Relaxed surfaces of Al7O3N5 (R3m)

Miller indices refer to the conventional cell with roughly a = 3.0 Å, c = 56.0 Å. A slab's termination, or an adsorbate's site, needn't be the most stable one. Unless it was free, the lattice is the bulk crystal's, which may come from another functional.

A (0001) slab (7 Al, 5 N and 3 O atoms), relaxed in r2SCAN with the first 7 atoms held:
15
Lattice="3.1074 0 0 -1.5537 2.6911 0 0 0 29.7664" pbc="T T F"
N 0 0 11.451
Al 0 1.794 11.937
N 0 1.794 13.9
Al 0 0 14.374
O 0 0 16.239
Al 0 1.794 17.176
O 1.554 0.897 18.058
O 0 0 6.647
Al 0 1.794 7.029
N 0 1.794 8.952
Al 0 0 9.529
Al 1.554 0.897 20.04
N 0 1.794 20.31
Al 0 1.794 22.355
N 1.554 0.897 22.577
